Relaxed structures: amorphous Ag12Te71S17

A learned potential made each cell by melting and quenching, and DFT then relaxed it at 0 K.

A cell of the glass, with its volume free (12 Ag, 17 S and 71 Te atoms), relaxed in r2SCAN+rVV10:
100
Lattice="14.6308 0 0 0 14.6308 0 0 0 14.6308" pbc="T T T"
Te 4.046 9.102 0.03
Te 12.255 11.121 0.495
Te 13.12 13.864 0.715
Ag 8.954 1.538 0.876
Te 8.683 5.307 0.93
Te 0.075 10.043 1.326
Te 10.785 8.045 1.441
Te 6.015 10.731 1.633
Te 0.717 2.215 1.818
Te 11.526 2.188 1.914
Te 2.967 5.553 1.907
Te 12.998 6.38 2.004
Te 2.261 12.561 2.211
Te 5.011 3.167 2.636
Te 7.978 12.745 2.751
S 3.096 0.039 2.989
Te 5.631 0.377 2.958
S 8.289 1.199 3.233
Te 3.157 8.108 3.28
Te 6.614 7.801 3.435
Te 1.105 4.399 3.616
Te 14.016 13.384 3.752
Te 8.125 3.515 3.981
Te 9.549 8.393 3.965
Te 10.313 11.884 4.066
Te 13.379 9.995 4.181
Te 11.443 14.426 4.299
Te 10.914 3.683 4.425
Te 3.202 11.002 4.517
Te 13.584 7.228 4.614
S 4.254 3.183 4.936
S 6.413 6.052 4.93
Ag 2.072 2.024 4.965
S 14.21 2.178 5.044
Ag 10.955 6.453 5.345
S 6.365 9.269 5.659
Te 2.89 6.762 5.803
S 7.286 11.001 5.774
Ag 0.886 10.579 5.986
Te 4.637 13.092 5.964
Ag 6.479 2.944 6.266
Te 0.062 13.192 6.599
Ag 9.702 10.891 6.714
Te 2.437 14.618 6.866
S 13.776 2.333 7.017
Ag 7.282 7.201 7.153
Te 0.992 8.117 7.247
S 14.268 4.358 7.475
Te 10.359 0.823 7.622
Te 10.643 4.74 7.574
Te 5.995 0.618 7.681
Te 8.312 13.688 7.837
S 11.784 11.846 7.89
Te 7.942 4.628 8.031
Te 4.016 10.086 8.021
Te 4.327 4.122 8.095
Te 11.573 7.776 8.345
Te 4.657 7.143 8.551
Te 8.993 8.912 8.559
Te 13.119 10.256 9.108
S 0.693 4.302 9.174
Te 6.37 10.875 9.329
Te 2.103 11.677 9.538
Ag 10.91 13.453 9.713
Te 11.803 2.494 9.865
Te 0.352 14.27 10.185
Ag 11.944 6.527 10.721
S 0.913 8.054 10.666
Te 4.722 3.589 10.753
Ag 7.433 4.416 10.868
Te 13.648 4.394 11.039
Ag 3.412 7.889 11.032
Te 6.344 0.027 11.139
Te 2.419 1.437 11.123
Te 6.163 7.099 11.132
S 8.178 1.713 11.256
Te 8.815 12.275 11.261
Te 12.555 0.286 11.466
S 9.831 4.871 11.544
Te 3.782 12.688 11.535
Te 5.141 10.167 11.81
Te 10.155 9.934 11.978
Te 12.797 10.874 12.098
Te 2.608 5.432 12.227
S 0.328 8.268 12.571
Te 9.776 1.092 12.965
Te 9.387 6.668 12.97
S 11.659 7.275 13.252
Te 1.141 10.855 13.387
Te 3.479 1.684 13.726
S 1.237 6.846 13.789
Te 5.74 14.518 13.865
Ag 4.55 4.544 14.004
Te 0.049 3.291 14.069
Te 8.792 12.908 14.148
Te 1.008 13.677 14.19
Te 5.881 7.059 14.344
Te 7.077 3.426 14.357
Te 11.931 3.828 14.356
Te 8.194 10.033 14.57

A cell of the glass, with its volume free (12 Ag, 17 S and 71 Te atoms), relaxed in r2SCAN+rVV10:
100
Lattice="14.6085 0 0 0 14.6085 0 0 0 14.6085" pbc="T T T"
Ag 2.522 9.182 0.107
Te 1.868 14.139 0.495
Te 10.42 7.048 0.68
Te 5.192 3.181 0.8
S 14.352 8.805 0.906
S 11.863 13.364 1.005
Te 5.503 0.19 1.18
Te 13.149 1.623 1.202
Te 2.683 6.598 1.428
Te 14.086 4.216 1.579
Te 3.754 11.329 1.603
Te 5.344 6.068 1.683
Te 8.872 4.719 2.034
Te 8.188 0.589 2.163
Te 10.684 10.883 2.432
S 0.934 0.417 2.514
Te 6.446 9.88 2.475
S 14.345 9.395 2.852
S 0.055 11.408 2.938
Ag 2.992 8.942 2.951
Te 2.966 2.595 3.238
Te 9.047 8.804 3.285
Te 10.795 2.417 3.418
S 4.162 0.651 3.944
Ag 6.736 2.221 3.893
S 6.284 11.885 3.987
Te 12.001 5.771 4.135
Te 12.819 13.62 4.123
Te 2.501 11.443 4.208
Te 4.91 4.198 4.612
Ag 8.041 13.858 4.57
Te 0.666 6.433 4.785
S 12.415 1.224 4.984
Te 10.447 12.32 5.033
Ag 2.116 14.131 4.985
Te 3.263 7.522 5.278
S 4.861 11.433 5.384
Te 11.554 8.077 5.588
Te 1.092 2.111 5.747
Te 9.084 2.814 5.68
Te 7.903 5.879 5.806
Te 6.313 8.241 6.118
Ag 13.493 4.813 6.266
Te 14.183 8.8 6.504
Te 6.414 0.324 6.641
Te 0.122 13.056 6.645
Te 7.832 10.618 6.736
Te 3.46 3.148 7.075
Ag 1.553 5.271 7.25
Te 11.459 3.338 7.33
Te 2.657 9.513 7.349
Ag 9.733 7.161 7.49
Te 4.146 13.519 7.795
Te 14.201 0.883 7.916
Te 12.526 10.69 8.021
Te 8.46 13.646 8.042
Te 6.354 4.838 8.234
Ag 5.563 7.478 8.715
Te 9.27 9.583 8.797
Te 14.155 4.133 8.942
Te 2.867 7.053 9.05
S 8.34 3.693 9.215
Te 1.673 11.967 9.206
Te 10.282 5.178 9.322
S 11.495 13.592 9.372
S 5.69 10.841 9.581
Te 2.183 2.167 9.733
Te 10.388 1.006 9.916
Te 13.244 6.968 9.871
Te 4.435 0.393 10.132
Te 6.933 8.993 10.494
Te 7.076 12.759 10.453
Te 12.665 9.767 10.603
Te 5.68 4.045 11.036
Te 3.008 4.677 11.111
Te 1.882 9.049 11.067
S 9.249 6.765 11.36
Te 12.44 2.373 11.546
Ag 11.41 12.52 11.616
Te 2.697 12.634 11.821
Te 8.493 0.541 11.93
Te 13.727 6.427 12.511
Te 9.84 10.552 12.497
S 13.486 13.594 12.451
Ag 7.208 5.77 12.563
S 1.582 7.241 12.616
Te 10.691 5.546 12.914
Te 4.755 8.883 12.887
S 1.416 10.878 12.966
Te 1.006 1.411 13.17
Te 5.695 11.94 13.264
S 5.857 14.514 13.418
Te 11.091 2.183 13.953
Ag 9.997 13.972 13.979
Te 1.623 3.852 14.314
Te 13.652 12.266 14.339
Te 7.805 3.545 14.396
Te 6.811 7.849 14.445
Te 11.921 9.469 14.376
Te 8.328 11.672 14.586

A cell of the glass, with its volume free (12 Ag, 17 S and 71 Te atoms), relaxed in r2SCAN+rVV10:
100
Lattice="14.6244 0 0 0 14.6244 0 0 0 14.6244" pbc="T T T"
Te 0.93 1.314 0.426
S 2.885 7.585 0.446
S 12.247 6.175 0.693
Te 7.081 9.69 0.72
Te 8.98 7.304 0.824
Te 1.727 11.35 0.838
Te 3.606 1.177 0.913
Te 12.54 13.205 0.875
Te 9.94 11.476 0.991
Te 5.089 6.843 1.386
Ag 13.813 9.593 1.57
S 9.361 2.674 1.795
Ag 10.761 0.508 2.212
S 12.687 2.141 2.216
Te 7.061 2.276 2.236
S 9.071 13.303 2.236
Te 1.32 7.766 2.327
S 7.659 6.222 2.538
Te 4.201 4.546 2.677
Te 1.245 4.909 2.815
Te 12.647 5.155 2.784
Te 11.144 9.368 2.803
Te 13.762 12.06 3.079
Te 14.388 0.917 3.348
Ag 9.884 4.506 3.346
Te 5.249 13.021 3.436
Te 2.896 11.337 3.512
Te 3.401 0.482 3.668
S 6.516 9.818 3.754
Te 4.302 8.976 4.23
S 1.157 2.548 4.3
Te 7.358 0.41 4.368
Te 13.089 7.386 4.457
Ag 8.009 7.902 4.56
Te 11.203 11.29 4.815
Te 11.556 0.79 5.024
Ag 1.244 6.28 5.29
Te 9.899 6.155 5.613
Te 8.401 3.823 5.897
Te 14.147 10.134 5.971
Ag 11.184 3.326 6.117
Te 6.844 11.331 6.13
Te 1.297 13.736 6.094
Te 5.276 4.803 6.168
S 5.658 7.168 6.198
Te 5.443 1.192 6.34
Te 13.67 4.586 6.426
Te 9.149 9.834 6.405
S 2.862 4.601 6.51
S 10.414 13.99 6.599
Te 1.824 8.603 6.716
Te 12.081 8.17 7.866
Te 14.211 12.216 7.935
Te 1.952 1.007 7.966
Te 14.096 2.302 8.067
Ag 14.579 6.763 8.07
Te 3.901 12.397 8.087
Ag 4.478 7.7 8.354
Te 7.047 0.824 8.563
Te 8.135 3.718 8.818
Te 6.59 12.523 8.805
Te 2.551 5.556 8.863
Te 10.829 2.756 8.999
Te 10.55 14.571 9.094
Te 7.775 8.321 9.183
Te 12.435 10.334 9.686
Te 9.89 11.426 9.668
Te 1.412 9.286 9.83
Te 4.087 10.06 9.895
Te 11.036 6.466 9.964
Te 4.026 3.441 10.099
S 14.208 13.977 10.281
Te 6.379 6.284 10.394
Ag 14.279 3.393 10.592
Te 13.7 6.101 10.785
Ag 9.567 8.591 11.25
Te 2.095 6.726 11.745
Te 2.059 2.507 11.808
Te 2.124 13.433 11.777
Te 12.896 12.818 11.876
Te 8.728 3.01 12.149
Te 4.887 7.896 12.183
Te 10.781 0.126 12.346
S 12.997 1.916 12.251
Te 0.699 10.629 12.324
Te 8.623 12.861 12.443
Te 7.194 9.746 12.527
S 10.743 4.397 12.61
Te 5.793 1.467 12.76
S 4.243 13.119 12.995
Te 11.131 9.508 13.303
S 8.203 6.408 13.452
S 12.081 3.174 13.572
Te 13.686 8.566 13.556
Te 6.63 4.061 13.693
Te 2.063 4.68 13.664
Ag 13.969 5.157 13.76
Ag 0.325 13.469 13.955
Te 4.166 10.964 14.105
Te 7.386 14.458 14.417

A cell of the glass, with its volume free (12 Ag, 17 S and 71 Te atoms), relaxed in r2SCAN+rVV10:
100
Lattice="14.5873 0 0 0 14.5873 0 0 0 14.5873" pbc="T T T"
Te 11.766 4.583 0.135
Te 8.53 10.706 0.197
Te 7.315 13.652 0.346
Te 6.247 1.746 0.545
Te 9.01 5.327 0.664
Ag 11.741 7.607 0.743
Ag 0.812 13.251 0.968
Te 2.726 0.769 1.411
Te 4.927 7.486 1.728
Te 10.728 10.809 2.029
Ag 7.177 9.175 2.126
Ag 3.382 12.534 2.147
Te 12.358 3.06 2.472
Te 1.554 6.676 2.501
Te 11.366 13.536 2.503
S 0.376 3.919 2.579
Te 9.524 7.629 2.637
S 9.818 2.358 2.909
Te 2.501 9.366 2.909
Te 13.793 10.12 3.042
Te 13.162 7.208 3.104
Te 7.129 13.471 3.143
Ag 4.778 0.371 3.303
Te 5.575 11.128 3.38
S 5.585 2.804 3.605
Te 14.383 13.053 3.552
Te 1.571 2.114 3.657
S 4.16 4.249 3.927
S 9.283 3.937 4.027
Te 5.679 6.164 4.023
S 2.09 12.361 4.358
Ag 10.968 7.966 4.951
S 2.029 6.306 5.085
Te 10.847 12.745 5.257
Te 12.223 1.706 5.552
Te 3.284 14.237 5.575
Te 6.951 2.857 5.758
Te 11.138 4.232 5.801
Te 8.478 9.397 5.825
Te 13.406 10.672 5.861
Te 2.362 8.507 5.989
Ag 5.023 11.966 6.03
Te 9.559 0.465 6.191
Te 5.46 8.905 6.395
S 12.554 8.592 6.758
Te 13.958 5.729 6.881
Te 8.769 6.373 6.893
Te 0.584 3.1 6.991
Te 7.051 13.566 7.219
Te 5.336 1.251 7.42
Te 3.2 3.908 7.572
Te 9.474 11.069 7.84
Te 8.773 3.752 8.161
Te 5.991 6.549 8.189
Te 3.593 10.842 8.245
S 0.853 13.35 8.209
Te 1.891 6.907 8.535
S 12.468 5.892 8.683
Te 13.333 12.06 8.689
Te 10.033 0.006 9.169
Te 12.702 0.465 9.425
Ag 9.774 7.042 9.365
Te 11.394 9.342 9.396
S 6.768 4.16 9.528
S 2.217 12.577 9.486
S 12.31 2.924 9.783
Te 7.345 8.94 9.835
Te 0.956 9.1 10.03
S 14.195 3.492 10.304
Te 3.276 3.914 10.465
Te 3.232 1.104 10.649
Te 4.153 7.008 10.578
Ag 4.663 9.953 10.619
Te 5.847 12.817 10.825
Te 13.408 7.493 10.948
Ag 8.374 5.13 11.075
Te 8.204 11.343 11.266
Te 7.012 0.724 11.383
Te 14.417 11.802 11.52
S 10.53 6.147 11.668
S 10.604 9.845 11.745
Te 9.642 14.13 12.116
Te 0.87 0.406 12.215
S 14.151 4.203 12.201
Te 6.661 7.295 12.199
Ag 2.706 8.726 12.501
Ag 4.662 1.644 12.914
Te 12.159 12.218 13.146
Te 8.154 3.202 13.278
Te 9.789 7.838 13.25
Te 5.232 9.813 13.405
Te 10.693 1.908 13.471
Te 3.296 4.116 13.748
Te 13.786 8.612 13.714
Te 0.796 2.668 13.822
Te 1.586 11.072 13.9
Te 1.279 6.699 14.036
Te 4.11 12.432 14.007
Te 13.153 14.499 14.397
Te 5.973 5.421 14.496

A cell of the glass, with its volume free (12 Ag, 17 S and 71 Te atoms), relaxed in r2SCAN+rVV10:
100
Lattice="14.6603 0 0 0 14.6603 0 0 0 14.6603" pbc="T T T"
S 3.485 3.372 0.059
Te 8.527 0.459 0.225
Te 5.448 9.497 0.771
Te 8.405 12.377 1.097
Te 10.836 5.303 1.194
Te 6.713 3.813 1.256
S 2.141 3.088 1.628
Te 12.74 12.581 1.595
Te 13.836 8.341 1.807
Te 11.211 9.285 1.773
Ag 4.116 11.766 1.778
S 1.197 4.843 2.006
Te 1.267 11.499 2
Te 13.031 1.977 2.085
Te 5.976 0.963 2.4
Te 1.802 14.178 2.45
Te 4.822 5.508 2.707
S 8.18 7.508 2.79
Ag 10.344 1.343 2.931
Te 9.033 3.82 2.856
Te 3.062 8.139 2.857
Te 7.234 9.738 2.882
Te 10.214 13.201 3.092
Te 5.771 13.036 3.65
Te 10.603 7.516 3.951
Te 13.886 0.114 4.102
Te 2.26 5.394 4.298
Te 13.593 7.324 4.417
Ag 6.631 6.434 4.559
Te 12.334 3.789 4.842
Te 0.018 10.68 4.805
Te 5.638 2.332 4.924
Te 3.234 13.107 4.932
Te 1.619 2.691 4.992
Te 2.786 9.154 5.423
Te 10.73 10.526 5.411
Te 11.608 1.227 5.678
S 0.536 12.75 5.953
Ag 3.567 0.963 6.171
Te 8.128 2.427 6.192
S 6.448 10.365 6.326
Te 5.308 8.06 6.433
Te 8.253 5.252 6.467
S 11.592 12.592 6.513
Te 8.135 13.675 6.536
Te 14.391 4.044 6.723
S 3.433 5.875 6.85
S 13.861 9.98 7.302
Te 4.577 11.686 7.256
Te 14.51 7.686 7.496
S 10.866 9.223 7.494
Te 4.501 3.884 7.651
S 9.027 8.454 7.84
S 2.141 0.503 8.175
Te 12.245 5.843 8.152
Ag 0.866 11.668 8.319
Te 6.006 14.005 8.271
Te 10.184 13.14 8.423
Te 10.36 3.569 8.628
Te 13.77 0.678 8.708
Te 6.721 5.056 8.999
S 2.642 13.373 8.953
Te 2.479 9.497 9.08
Te 7.701 10.094 9.1
Ag 5.944 7.829 9.172
Te 7.427 1.636 9.735
Te 1.45 3.881 9.801
Te 11.609 1.69 10.217
Ag 0.635 7.796 10.296
Te 13.559 12.085 10.39
Te 13.833 5.31 10.653
Te 9.527 5.812 10.872
Te 8.093 13.814 10.917
Te 0.587 1.411 11.022
Te 4.104 10.649 11.002
Ag 4.152 13.588 10.985
Te 9.734 9.932 11.207
Te 4.858 1.673 11.281
Te 13.445 9.416 11.785
Te 5.443 4.825 11.856
Te 5.198 7.683 11.855
S 14.565 13.278 12.217
Te 2.47 6.894 12.29
Ag 13.122 2.702 12.475
Ag 2.156 12.192 12.46
Te 8.356 4.082 12.686
Te 10.221 14.42 12.675
Te 8.873 7.875 12.794
Ag 6.36 0.694 13.333
S 0.731 10.101 13.255
Te 2.62 1.532 13.356
Ag 9.958 11.687 13.35
Te 0.019 4.866 13.54
Te 6.364 11.358 13.459
Te 12.786 6.83 13.731
Te 4.337 13.363 13.921
Te 10.818 3.186 14.013
S 1.65 8.475 14.011
S 12.153 11.126 14.474
Te 13.34 0.178 14.586

A cell of the glass, with its volume free (12 Ag, 17 S and 71 Te atoms), relaxed in r2SCAN+rVV10:
100
Lattice="14.578 0 0 0 14.578 0 0 0 14.578" pbc="T T T"
Te 13.594 6.207 0.142
Ag 2.027 2.883 0.209
S 4.363 12.933 0.348
Te 5.742 3.968 0.482
Te 7.151 0.449 0.747
Te 9.311 2.203 0.733
S 9.099 6.79 0.852
Te 9.863 9.064 0.861
Te 13.477 0.269 1.09
Te 13.93 3.489 1.105
Ag 6.582 6.569 1.278
Te 2.251 6.727 1.511
S 1.85 9.519 1.597
Te 5.805 11.46 1.821
Te 12.837 11.482 1.839
Te 3.459 4.086 2.148
Te 4.623 8.006 2.597
Te 12.238 8.871 2.77
Te 4.549 0.641 3.001
Te 10.339 12.579 3.324
Te 12.39 4.099 3.413
Te 8.146 5.183 3.423
Te 1.749 12.095 3.395
Te 11.4 0.645 3.453
Te 7.316 9.338 3.584
Te 1.859 0.336 3.716
Ag 1.471 6.356 4.287
S 14.168 8.132 4.425
S 3.892 11.713 4.464
Te 7.819 13.418 4.641
Te 0.276 3.884 4.794
Te 9.578 7.225 4.762
Te 4.293 6.343 4.913
Te 13.633 14.098 5.027
Te 9.093 2.63 5.345
Te 5.428 0.949 5.63
Te 6.756 4.203 5.623
Ag 11.572 11.595 5.574
Te 11.301 5.481 6.22
Te 6.858 9.947 6.248
S 9.755 9.935 6.253
Te 3.031 2.255 6.461
Te 13.025 7.729 6.502
Te 4.022 8.816 6.559
Te 4.364 12.876 6.718
Te 0.665 12.216 7.005
Te 12.529 1.053 7.13
S 1.406 8.069 7.067
Te 8.895 13.481 7.178
S 9.313 1.446 7.421
S 13.161 11.061 7.428
Te 14.115 4.647 7.492
Te 7.584 7.166 7.495
Te 3.815 4.728 7.724
Ag 11.75 13.128 8.182
Te 10.124 8.775 8.368
Ag 2.439 0.556 8.495
Te 14.491 2.199 8.794
Te 3.52 10.826 8.789
Te 4.945 7.339 8.932
S 0.607 13.458 9.038
Te 6.775 2.224 9.132
Te 8.668 5.074 9.148
Te 1.613 7.079 9.194
Te 6.107 13.828 9.265
Te 9.835 11.257 9.794
Te 6.059 10.703 9.912
Ag 12.69 10.723 10.082
S 12.421 5.424 10.151
Te 10.061 14.266 10.34
Te 4.473 3.243 10.456
Te 11.316 3.364 10.596
Te 3.773 14.196 10.85
Te 14.465 8.55 10.896
Te 9.955 7 11.045
Ag 0.792 11.916 10.97
Te 6.348 5.788 11.311
Ag 8.121 1.451 11.532
Te 12.695 14.478 11.472
S 7.73 7.913 11.614
S 0.833 0.908 11.995
Ag 14.098 5.766 12.011
S 2.393 6.128 12.124
S 13.097 12.246 12.143
Te 1.526 3.687 12.151
Te 2.349 10.082 12.21
Ag 8.924 10.597 12.364
Te 4.833 1.455 12.7
Te 4.905 11.78 12.792
S 12.12 3.084 12.873
Te 11.266 9.02 13.02
Te 8.254 3.73 13.122
S 7.778 13.946 13.243
Te 4.397 6.581 13.356
Ag 11.31 0.688 13.907
Te 9.843 12.84 13.889
Te 11.001 5.069 14.045
Te 6.706 9.969 14.092
Te 1.352 0.199 14.229
Te 0.644 10.562 14.452
